Relaxed structures from a DFT study of Ru(MeCp)2 adsorbed on Ru(0001)

They can include metastable forms and reference structures, such as a clean host or a free molecule. Learned potentials proposed many of the starting structures, and made any amorphous part.

A slab (C12H14Ru101), relaxed in rev-vdW-DF2 with the first 50 atoms held:
127
Lattice="13.5531 0 0 -6.7765 11.7373 0 0 0 27.5" pbc="T T F"
Ru 0 1.565 6
Ru 2.711 1.565 6
Ru 5.421 1.565 6
Ru 8.132 1.565 6
Ru 10.842 1.565 6
Ru -1.355 3.912 6
Ru 1.355 3.912 6
Ru 4.066 3.912 6
Ru 6.777 3.912 6
Ru 9.487 3.912 6
Ru -2.711 6.26 6
Ru 0 6.26 6
Ru 2.711 6.26 6
Ru 5.421 6.26 6
Ru 8.132 6.26 6
Ru -4.066 8.607 6
Ru -1.355 8.607 6
Ru 1.355 8.607 6
Ru 4.066 8.607 6
Ru 6.776 8.607 6
Ru -5.421 10.955 6
Ru -2.711 10.955 6
Ru 0 10.955 6
Ru 2.711 10.955 6
Ru 5.421 10.955 6
Ru 1.355 0.782 8.138
Ru 4.066 0.782 8.138
Ru 6.777 0.782 8.138
Ru 9.487 0.782 8.138
Ru 12.198 0.782 8.138
Ru 0 3.13 8.138
Ru 2.711 3.13 8.138
Ru 5.421 3.13 8.138
Ru 8.132 3.13 8.138
Ru 10.843 3.13 8.138
Ru -1.355 5.477 8.138
Ru 1.355 5.477 8.138
Ru 4.066 5.477 8.138
Ru 6.777 5.477 8.138
Ru 9.487 5.477 8.138
Ru -2.711 7.825 8.138
Ru 0 7.825 8.138
Ru 2.711 7.825 8.138
Ru 5.421 7.825 8.138
Ru 8.132 7.825 8.138
Ru -4.066 10.172 8.138
Ru -1.355 10.172 8.138
Ru 1.355 10.172 8.138
Ru 4.066 10.172 8.138
Ru 6.777 10.172 8.138
Ru -0.008 1.563 10.27
Ru 2.716 1.562 10.268
Ru 5.42 1.567 10.269
Ru 8.131 1.566 10.273
Ru 10.841 1.566 10.27
Ru -1.36 3.918 10.282
Ru 1.355 3.914 10.279
Ru 4.068 3.918 10.283
Ru 6.776 3.912 10.278
Ru 9.486 3.913 10.277
Ru -2.711 6.262 10.28
Ru 0 6.261 10.274
Ru 2.707 6.261 10.276
Ru 5.419 6.261 10.279
Ru 8.131 6.262 10.272
Ru -4.066 8.611 10.279
Ru -1.356 8.607 10.273
Ru 1.354 8.612 10.275
Ru 4.065 8.607 10.272
Ru 6.775 8.611 10.279
Ru -5.422 10.947 10.275
Ru -2.713 10.957 10.273
Ru 0.003 10.954 10.275
Ru 2.706 10.954 10.274
Ru 5.422 10.958 10.274
Ru 4.11 0.751 12.327
Ru 6.774 0.786 12.342
Ru 9.49 0.785 12.342
Ru 12.154 0.754 12.33
Ru 5.449 3.133 12.336
Ru 8.133 3.125 12.344
Ru 10.814 3.134 12.335
Ru -1.373 5.501 12.338
Ru 1.35 5.52 12.333
Ru 4.08 5.5 12.339
Ru 6.776 5.478 12.341
Ru 9.487 5.478 12.341
Ru -2.707 7.829 12.344
Ru 0.001 7.824 12.344
Ru 2.71 7.827 12.342
Ru 5.419 7.828 12.342
Ru 8.132 7.827 12.342
Ru -4.059 10.164 12.343
Ru -1.357 10.173 12.342
Ru 1.354 10.173 12.344
Ru 4.068 10.173 12.341
Ru 6.77 10.165 12.343
Ru 1.355 0.769 12.366
Ru -0.02 3.142 12.363
Ru 2.735 3.139 12.365
C 1.378 2.127 14.236
H 1.355 0.968 14.285
H -0.824 2.555 14.745
C 0.208 2.91 14.724
C 2.574 2.866 14.728
H 3.589 2.467 14.756
H 3.315 5.809 15.173
C 2.136 4.048 15.444
C 0.707 4.069 15.426
H 0.083 4.854 15.849
H -5.813 10.502 15.892
C 3.043 5.102 15.981
H -4.056 10.738 16.027
H 3.977 4.668 16.366
Ru 1.371 2.243 16.455
C -4.995 10.706 16.599
H 2.557 5.677 16.781
H -4.935 9.851 17.293
C 1.553 0.241 17.351
H 12.866 0.401 17.423
C 0.282 0.814 17.696
H 3.638 0.964 17.786
C 2.565 1.113 17.885
C 0.504 2.021 18.437
C 1.923 2.207 18.553
H -0.264 2.675 18.841
H 2.423 3.028 19.061

A slab (C12H14Ru101), relaxed in rev-vdW-DF2 with the first 50 atoms held:
127
Lattice="13.5531 0 0 -6.7765 11.7373 0 0 0 27.5" pbc="T T F"
Ru 0 1.565 6
Ru 2.711 1.565 6
Ru 5.421 1.565 6
Ru 8.132 1.565 6
Ru 10.842 1.565 6
Ru -1.355 3.912 6
Ru 1.355 3.912 6
Ru 4.066 3.912 6
Ru 6.777 3.912 6
Ru 9.487 3.912 6
Ru -2.711 6.26 6
Ru 0 6.26 6
Ru 2.711 6.26 6
Ru 5.421 6.26 6
Ru 8.132 6.26 6
Ru -4.066 8.607 6
Ru -1.355 8.607 6
Ru 1.355 8.607 6
Ru 4.066 8.607 6
Ru 6.776 8.607 6
Ru -5.421 10.955 6
Ru -2.711 10.955 6
Ru 0 10.955 6
Ru 2.711 10.955 6
Ru 5.421 10.955 6
Ru 1.355 0.782 8.138
Ru 4.066 0.782 8.138
Ru 6.777 0.782 8.138
Ru 9.487 0.782 8.138
Ru 12.198 0.782 8.138
Ru 0 3.13 8.138
Ru 2.711 3.13 8.138
Ru 5.421 3.13 8.138
Ru 8.132 3.13 8.138
Ru 10.843 3.13 8.138
Ru -1.355 5.477 8.138
Ru 1.355 5.477 8.138
Ru 4.066 5.477 8.138
Ru 6.777 5.477 8.138
Ru 9.487 5.477 8.138
Ru -2.711 7.825 8.138
Ru 0 7.825 8.138
Ru 2.711 7.825 8.138
Ru 5.421 7.825 8.138
Ru 8.132 7.825 8.138
Ru -4.066 10.172 8.138
Ru -1.355 10.172 8.138
Ru 1.355 10.172 8.138
Ru 4.066 10.172 8.138
Ru 6.777 10.172 8.138
Ru 0.005 1.562 10.269
Ru 2.709 1.567 10.269
Ru 5.421 1.566 10.273
Ru 8.131 1.566 10.27
Ru 10.834 1.563 10.27
Ru -1.355 3.914 10.279
Ru 1.357 3.918 10.283
Ru 4.065 3.912 10.278
Ru 6.775 3.913 10.277
Ru 9.483 3.918 10.282
Ru -2.711 6.261 10.274
Ru -0.003 6.261 10.276
Ru 2.708 6.261 10.279
Ru 5.42 6.262 10.272
Ru 8.132 6.262 10.279
Ru -4.067 8.607 10.273
Ru -1.356 8.612 10.275
Ru 1.354 8.607 10.272
Ru 4.064 8.611 10.279
Ru 6.777 8.611 10.278
Ru 5.42 10.946 10.275
Ru -5.424 10.957 10.273
Ru -2.708 10.954 10.275
Ru -0.005 10.954 10.274
Ru 2.712 10.958 10.274
Ru 1.399 0.75 12.327
Ru 4.063 0.786 12.342
Ru 6.779 0.784 12.342
Ru 9.443 0.755 12.33
Ru 2.738 3.133 12.336
Ru 5.422 3.125 12.344
Ru 8.104 3.134 12.335
Ru -1.36 5.52 12.334
Ru 1.369 5.5 12.339
Ru 4.066 5.478 12.341
Ru 6.776 5.478 12.341
Ru 9.47 5.501 12.338
Ru -2.709 7.824 12.344
Ru 0 7.826 12.342
Ru 2.708 7.828 12.342
Ru 5.421 7.827 12.342
Ru 8.135 7.829 12.344
Ru -4.068 10.173 12.342
Ru -1.356 10.173 12.344
Ru 1.357 10.173 12.341
Ru 4.059 10.165 12.342
Ru 6.783 10.164 12.342
Ru 12.197 0.769 12.366
Ru 0.024 3.138 12.365
Ru 10.823 3.143 12.362
C 12.216 2.126 14.236
H 12.185 0.967 14.285
H 10.016 2.571 14.741
C -0.137 2.856 14.731
C 11.051 2.917 14.723
H 0.876 2.45 14.758
H 0.618 5.798 15.178
C -0.567 4.04 15.446
C -1.995 4.072 15.426
H -2.614 4.862 15.847
H 4.676 10.557 15.903
C 0.347 5.089 15.984
H 6.452 10.623 15.964
H 1.28 4.649 16.364
Ru 12.204 2.24 16.454
C 5.539 10.678 16.576
H -0.134 5.663 16.788
C 12.242 0.224 17.338
H 5.546 9.817 17.265
H 10.031 0.593 17.515
H 0.849 0.748 17.676
C 11.046 0.912 17.743
C -0.2 0.996 17.825
C -0.704 2.141 18.525
C 11.415 2.089 18.473
H 10.73 2.809 18.914
H -0.107 2.909 19.011

A slab (C12H14Ru101), relaxed in rev-vdW-DF2 with the first 50 atoms held:
127
Lattice="13.5531 0 0 -6.7765 11.7373 0 0 0 27.5" pbc="T T F"
Ru 0 1.565 6
Ru 2.711 1.565 6
Ru 5.421 1.565 6
Ru 8.132 1.565 6
Ru 10.842 1.565 6
Ru -1.355 3.912 6
Ru 1.355 3.912 6
Ru 4.066 3.912 6
Ru 6.777 3.912 6
Ru 9.487 3.912 6
Ru -2.711 6.26 6
Ru 0 6.26 6
Ru 2.711 6.26 6
Ru 5.421 6.26 6
Ru 8.132 6.26 6
Ru -4.066 8.607 6
Ru -1.355 8.607 6
Ru 1.355 8.607 6
Ru 4.066 8.607 6
Ru 6.776 8.607 6
Ru -5.421 10.955 6
Ru -2.711 10.955 6
Ru 0 10.955 6
Ru 2.711 10.955 6
Ru 5.421 10.955 6
Ru 1.355 0.782 8.138
Ru 4.066 0.782 8.138
Ru 6.777 0.782 8.138
Ru 9.487 0.782 8.138
Ru 12.198 0.782 8.138
Ru 0 3.13 8.138
Ru 2.711 3.13 8.138
Ru 5.421 3.13 8.138
Ru 8.132 3.13 8.138
Ru 10.843 3.13 8.138
Ru -1.355 5.477 8.138
Ru 1.355 5.477 8.138
Ru 4.066 5.477 8.138
Ru 6.777 5.477 8.138
Ru 9.487 5.477 8.138
Ru -2.711 7.825 8.138
Ru 0 7.825 8.138
Ru 2.711 7.825 8.138
Ru 5.421 7.825 8.138
Ru 8.132 7.825 8.138
Ru -4.066 10.172 8.138
Ru -1.355 10.172 8.138
Ru 1.355 10.172 8.138
Ru 4.066 10.172 8.138
Ru 6.777 10.172 8.138
Ru -0.002 1.567 10.27
Ru 2.709 1.566 10.273
Ru 5.42 1.567 10.269
Ru 8.124 1.562 10.268
Ru 10.848 1.563 10.27
Ru -1.353 3.917 10.282
Ru 1.354 3.912 10.277
Ru 4.064 3.913 10.277
Ru 6.772 3.918 10.283
Ru 9.486 3.914 10.279
Ru -2.713 6.261 10.274
Ru -0.002 6.261 10.28
Ru 2.709 6.262 10.272
Ru 5.421 6.263 10.278
Ru 8.133 6.261 10.275
Ru -4.067 8.612 10.275
Ru -1.356 8.607 10.272
Ru 1.354 8.611 10.279
Ru 4.066 8.611 10.279
Ru 6.776 8.607 10.272
Ru 2.71 10.946 10.275
Ru -5.418 10.954 10.275
Ru -2.715 10.954 10.274
Ru 0.001 10.958 10.273
Ru 5.418 10.958 10.273
Ru 1.352 0.786 12.342
Ru 4.068 0.785 12.342
Ru 6.732 0.753 12.328
Ru 12.241 0.752 12.329
Ru 0.027 3.133 12.336
Ru 2.711 3.125 12.344
Ru 5.392 3.134 12.335
Ru -1.341 5.501 12.339
Ru 1.355 5.478 12.341
Ru 4.066 5.479 12.341
Ru 6.76 5.499 12.338
Ru 9.489 5.52 12.334
Ru -2.711 7.825 12.343
Ru -0.002 7.828 12.342
Ru 2.711 7.827 12.342
Ru 5.425 7.828 12.344
Ru 8.133 7.826 12.343
Ru -4.067 10.173 12.344
Ru -1.354 10.173 12.341
Ru 1.348 10.165 12.342
Ru 4.072 10.164 12.342
Ru 6.774 10.173 12.341
Ru 9.488 0.769 12.366
Ru 8.107 3.139 12.364
Ru 10.862 3.142 12.364
C 9.468 2.124 14.235
H 9.492 0.965 14.283
H 11.668 2.556 14.748
C 8.269 2.859 14.728
C 10.635 2.907 14.729
H 7.254 2.458 14.751
H 7.533 5.807 15.185
C 8.703 4.039 15.448
C 10.131 4.063 15.435
H -2.8 4.847 15.862
H 3.412 10.542 15.895
H 1.637 10.628 15.947
C 7.793 5.09 15.987
H 6.854 4.654 16.356
Ru 9.467 2.23 16.453
C 2.548 10.67 16.563
H 8.272 5.654 16.8
H 2.526 9.806 17.249
C 9.406 0.212 17.331
H 11.618 0.561 17.526
H 7.248 0.754 17.652
C 10.604 0.889 17.747
C 8.298 0.992 17.812
C 8.806 2.13 18.519
C 10.24 2.066 18.479
H 10.927 2.779 18.927
H 8.212 2.902 19.002

A slab (C12H14Ru101), relaxed in rev-vdW-DF2 with the first 50 atoms held:
127
Lattice="13.5531 0 0 -6.7765 11.7373 0 0 0 27.5" pbc="T T F"
Ru 0 1.565 6
Ru 2.711 1.565 6
Ru 5.421 1.565 6
Ru 8.132 1.565 6
Ru 10.842 1.565 6
Ru -1.355 3.912 6
Ru 1.355 3.912 6
Ru 4.066 3.912 6
Ru 6.777 3.912 6
Ru 9.487 3.912 6
Ru -2.711 6.26 6
Ru 0 6.26 6
Ru 2.711 6.26 6
Ru 5.421 6.26 6
Ru 8.132 6.26 6
Ru -4.066 8.607 6
Ru -1.355 8.607 6
Ru 1.355 8.607 6
Ru 4.066 8.607 6
Ru 6.776 8.607 6
Ru -5.421 10.955 6
Ru -2.711 10.955 6
Ru 0 10.955 6
Ru 2.711 10.955 6
Ru 5.421 10.955 6
Ru 1.355 0.782 8.138
Ru 4.066 0.782 8.138
Ru 6.777 0.782 8.138
Ru 9.487 0.782 8.138
Ru 12.198 0.782 8.138
Ru 0 3.13 8.138
Ru 2.711 3.13 8.138
Ru 5.421 3.13 8.138
Ru 8.132 3.13 8.138
Ru 10.843 3.13 8.138
Ru -1.355 5.477 8.138
Ru 1.355 5.477 8.138
Ru 4.066 5.477 8.138
Ru 6.777 5.477 8.138
Ru 9.487 5.477 8.138
Ru -2.711 7.825 8.138
Ru 0 7.825 8.138
Ru 2.711 7.825 8.138
Ru 5.421 7.825 8.138
Ru 8.132 7.825 8.138
Ru -4.066 10.172 8.138
Ru -1.355 10.172 8.138
Ru 1.355 10.172 8.138
Ru 4.066 10.172 8.138
Ru 6.777 10.172 8.138
Ru -0.001 1.564 10.279
Ru 2.716 1.562 10.269
Ru 5.418 1.566 10.273
Ru 8.131 1.566 10.273
Ru 10.841 1.565 10.274
Ru -1.362 3.914 10.282
Ru 1.353 3.921 10.269
Ru 4.073 3.917 10.275
Ru 6.774 3.911 10.278
Ru 9.485 3.911 10.279
Ru -2.712 6.261 10.277
Ru -0.002 6.26 10.269
Ru 2.708 6.258 10.274
Ru 5.417 6.26 10.279
Ru 8.129 6.26 10.272
Ru -4.066 8.608 10.278
Ru -1.356 8.608 10.273
Ru 1.354 8.612 10.274
Ru 4.066 8.608 10.272
Ru 6.774 8.609 10.279
Ru -5.425 10.951 10.283
Ru -2.713 10.955 10.269
Ru 0.003 10.953 10.275
Ru 2.706 10.954 10.275
Ru 5.419 10.957 10.276
Ru 4.115 0.761 12.327
Ru 6.775 0.784 12.342
Ru 9.489 0.782 12.344
Ru 12.159 0.765 12.334
Ru 5.432 3.128 12.342
Ru 8.13 3.126 12.344
Ru 10.814 3.133 12.338
Ru -1.373 5.5 12.335
Ru 1.357 5.53 12.329
Ru 4.069 5.487 12.342
Ru 6.775 5.477 12.342
Ru 9.486 5.477 12.341
Ru -2.706 7.827 12.344
Ru -0.001 7.822 12.342
Ru 2.711 7.823 12.341
Ru 5.417 7.826 12.342
Ru 8.132 7.825 12.341
Ru -4.055 10.147 12.336
Ru -1.36 10.173 12.342
Ru 1.354 10.173 12.344
Ru 4.065 10.172 12.342
Ru 6.764 10.15 12.339
Ru 1.361 0.757 12.366
Ru -0.021 3.14 12.362
Ru 2.721 3.14 12.366
C 1.553 2.455 14.235
H 2.536 3.07 14.282
C 1.535 1.053 14.735
C 0.28 3.059 14.722
H 0.052 4.126 14.737
H 2.398 0.386 14.761
H 6.154 10.651 15.192
C -0.456 2.038 15.43
C 0.297 0.824 15.453
H 12.103 2.171 15.852
H 4.7 3.708 15.883
H 3.66 5.148 15.954
C 6.634 11.243 15.995
H -6.065 10.661 16.369
Ru 1.453 2.418 16.453
C 4.125 4.357 16.561
H 5.901 11.369 16.804
H 4.841 4.839 17.247
C 3.103 3.581 17.328
H 4.035 1.543 17.508
C 3.202 2.206 17.736
H 1.462 5.08 17.666
C 1.845 4.073 17.819
C 2.023 1.856 18.473
C 1.18 3.017 18.524
H 1.808 0.888 18.917
H 0.211 3.086 19.012
